Relaxed structures: Fm-3m Ar(100) on I-42m Zr3GeO8(001)

2 cells of Ar(100) on 1 of Zr3GeO8(001), with [010] along [100]; the film is strained by −3.2% and −3.2% in the plane and +5.3% along its normal. The learned potential PET-MAD placed the film on the substrate, for up to three pairs of terminations. DFT then relaxed up to 6 Å on each side of the interface, with the rest of the substrate held and the rest of the film rigid, and the same atoms of each slab alone.

The interface (Ar14Ge4O32Zr12), relaxed in r2SCAN+rVV10:
62
Lattice="5.0088 0 0 0 5.0088 0 0 0 53.76" pbc="T T F"
O 1.334 1.342 6.708
O 3.663 3.671 6.707
Ge 2.499 2.505 7.413
Zr 5.003 0.002 7.644
O 3.58 1.425 8.375
O 1.418 3.585 8.376
O 0.961 0.966 9.31
O 4.038 4.044 9.309
Zr 2.501 0.003 10.2
Zr 5.007 2.507 10.2
O 3.478 1.532 11.13
O 1.53 3.48 11.129
O 1.069 1.069 11.892
O 3.94 3.94 11.892
Ge 0 0 12.829
Zr 2.504 2.504 12.829
O 3.94 1.069 13.766
O 1.069 3.94 13.766
O 1.519 1.519 14.491
O 3.49 3.49 14.491
Zr 2.504 0 15.443
Zr 0 2.504 15.443
O 4.023 0.986 16.394
O 0.986 4.023 16.394
O 1.435 1.435 17.119
O 3.573 3.573 17.119
Zr 0 0 18.056
Ge 2.504 2.504 18.056
O 3.573 1.435 18.993
O 1.435 3.573 18.993
O 0.986 0.986 19.718
O 4.023 4.023 19.718
Zr 2.504 0 20.67
Zr 0 2.504 20.67
O 3.488 1.521 21.615
O 1.523 3.486 21.614
O 1.078 1.075 22.367
O 3.934 3.931 22.367
Zr 2.506 2.503 23.302
Ge 0.002 5.008 23.282
O 3.934 1.075 24.189
O 1.078 3.931 24.189
O 1.505 1.502 25.021
O 3.508 3.504 25.021
Zr 0.002 2.504 25.914
Zr 2.507 5.008 25.914
O 3.854 1.157 26.861
O 1.161 3.849 26.861
Ar 1.279 1.263 29.423
Ar 3.769 3.755 29.427
Ar 3.744 1.318 32.305
Ar 1.238 3.82 32.303
Ar 0.577 1.988 35.431
Ar 3.082 4.492 35.431
Ar 3.082 1.988 38.156
Ar 0.577 4.492 38.156
Ar 0.577 1.988 40.881
Ar 3.082 4.492 40.881
Ar 3.07 1.981 43.793
Ar 0.566 4.485 43.793
Ar 0.556 1.96 46.599
Ar 3.061 4.465 46.599

The strained slab of Fm-3m Ar(100) alone (Ar14), relaxed in r2SCAN+rVV10:
14
Lattice="5.0088 0 0 0 5.0088 0 0 0 30.24" pbc="T T F"
Ar 0.317 2.242 6.685
Ar 2.823 4.747 6.709
Ar 2.829 2.253 9.521
Ar 0.323 4.763 9.516
Ar 0.347 2.259 12.387
Ar 2.852 4.763 12.387
Ar 2.852 2.259 15.112
Ar 0.347 4.763 15.112
Ar 0.347 2.259 17.837
Ar 2.852 4.763 17.837
Ar 2.84 2.252 20.749
Ar 0.336 4.757 20.749
Ar 0.327 2.232 23.555
Ar 2.831 4.736 23.555

The interface (Ar14Ge4O32Zr12), relaxed in r2SCAN+rVV10:
62
Lattice="5.0088 0 0 0 5.0088 0 0 0 53.76" pbc="T T F"
O 1.163 1.177 6.767
O 3.839 3.853 6.768
Zr 2.498 0.009 7.724
Zr 5.004 2.514 7.725
O 3.505 1.508 8.617
O 1.502 3.511 8.615
O 1.074 1.077 9.443
O 3.936 3.934 9.442
Zr 2.503 2.506 10.329
Ge 0 0 10.353
O 3.93 1.078 11.265
O 1.079 3.932 11.266
O 1.519 1.519 12.009
O 3.49 3.49 12.009
Zr 2.504 0 12.96
Zr 0 2.504 12.96
O 4.023 0.986 13.912
O 0.986 4.023 13.912
O 1.435 1.435 14.637
O 3.573 3.573 14.637
Zr 0 0 15.574
Ge 2.504 2.504 15.574
O 3.573 1.435 16.511
O 1.435 3.573 16.511
O 0.986 0.986 17.236
O 4.023 4.023 17.236
Zr 2.504 0 18.188
Zr 0 2.504 18.188
O 3.49 1.519 19.139
O 1.519 3.49 19.139
O 1.069 1.069 19.864
O 3.94 3.94 19.864
Ge 0 0 20.801
Zr 2.504 2.504 20.801
O 3.939 1.072 21.719
O 1.072 3.937 21.718
O 1.521 1.527 22.505
O 3.477 3.484 22.504
Zr 5.006 2.5 23.43
Zr 2.483 4.992 23.432
O 3.984 1.003 24.322
O 0.895 4.091 24.309
O 1.345 1.486 25.258
O 3.498 3.642 25.26
Zr 4.937 0.048 25.997
Ge 2.429 2.555 26.225
O 3.592 1.39 26.922
O 1.261 3.72 26.924
Ar 1.119 1.261 29.48
Ar 3.646 3.788 29.519
Ar 3.653 1.299 32.392
Ar 1.15 3.802 32.393
Ar 1.9 2.054 35.568
Ar 4.404 4.558 35.568
Ar 4.404 2.054 38.293
Ar 1.9 4.558 38.293
Ar 1.9 2.054 41.018
Ar 4.404 4.558 41.018
Ar 4.393 2.047 43.93
Ar 1.888 4.552 43.93
Ar 1.879 2.027 46.736
Ar 4.384 4.531 46.736
